Relaxed point defects in MgZr5N6 (C2/m)

Each is one defect in a periodic cell, named by the atoms that it adds and removes. Nearby atoms may have rearranged, and its site needn't be the most stable one. Unless it was free, the lattice is the bulk crystal's, which may come from another functional.

Cd in place of one Zr atom (CdMg6N36Zr29), relaxed in r2SCAN:
72
Lattice="-3.7284 0 10.5085 4.6352 -4.8349 10.5069 9.2704 0 21.0138" pbc="T T T"
N -0.036 0 3.965
Mg -1.855 0 5.249
Zr 0.946 -1.588 5.28
N 1.897 0 6.55
Zr 2.786 -1.569 7.885
Zr -0.008 0 7.895
N 3.718 -3.235 9.204
N 0.932 -1.598 9.192
N -1.906 0 9.229
N 3.679 0 9.239
Zr -0.943 -1.597 10.511
Mg 1.865 0 10.533
N 2.732 -1.676 11.782
N 0.029 0 11.793
Zr 3.703 -3.241 13.134
Zr 0.908 -1.57 13.138
Zr -1.873 0 13.134
Cd 3.703 0 13.134
N 1.861 -3.235 14.443
N -0.937 -1.6 14.446
N 4.674 -1.676 14.486
N 1.757 0 14.518
Mg 5.541 0 15.735
Zr 5.582 -3.247 15.787
Zr 2.759 -1.605 15.767
Mg -0.021 0 15.771
N 3.727 0 17.029
N 3.689 -3.235 17.064
N 0.904 -1.598 17.078
N 6.474 -1.598 17.076
Zr 1.839 -3.275 18.388
Zr 7.421 -3.266 18.392
Zr 4.62 -1.569 18.383
Zr 1.839 0 18.388
Zr 7.414 0 18.373
N 5.568 -3.237 19.699
N 2.774 -1.598 19.698
N 8.353 -1.6 19.711
N 5.509 0 19.718
Zr 3.692 -3.238 21.018
Zr 0.919 -1.605 21.01
Zr 6.46 -1.588 20.988
Mg 3.698 0 21.006
Mg 9.262 0 21.019
N 1.816 -3.235 22.333
N 7.368 -3.158 22.289
N 4.614 -1.6 22.331
N 1.921 0 22.259
N 7.442 0 22.303
Zr 5.543 -3.265 23.645
Zr 2.77 -1.57 23.638
Zr 8.338 -1.594 23.641
Zr 5.551 0 23.642
N 6.497 -1.6 24.95
N 3.698 -3.235 24.952
N 9.309 -3.158 24.993
N 3.648 0 24.983
Zr 7.394 -3.23 26.273
Zr 4.621 -1.597 26.266
N 5.584 0 27.547
N 5.539 -3.237 27.585
N 11.109 -3.237 27.583
N 8.324 -1.6 27.571
Zr 9.255 -3.266 28.89
Zr 6.474 -1.56 28.895
N 7.409 -3.237 30.205
Zr 5.554 -3.23 31.517
Zr 11.095 -3.247 31.495
N 9.25 -3.235 32.838
N 6.452 -1.6 32.84
Zr 7.405 -3.265 34.145
Zr 9.256 -3.238 36.773
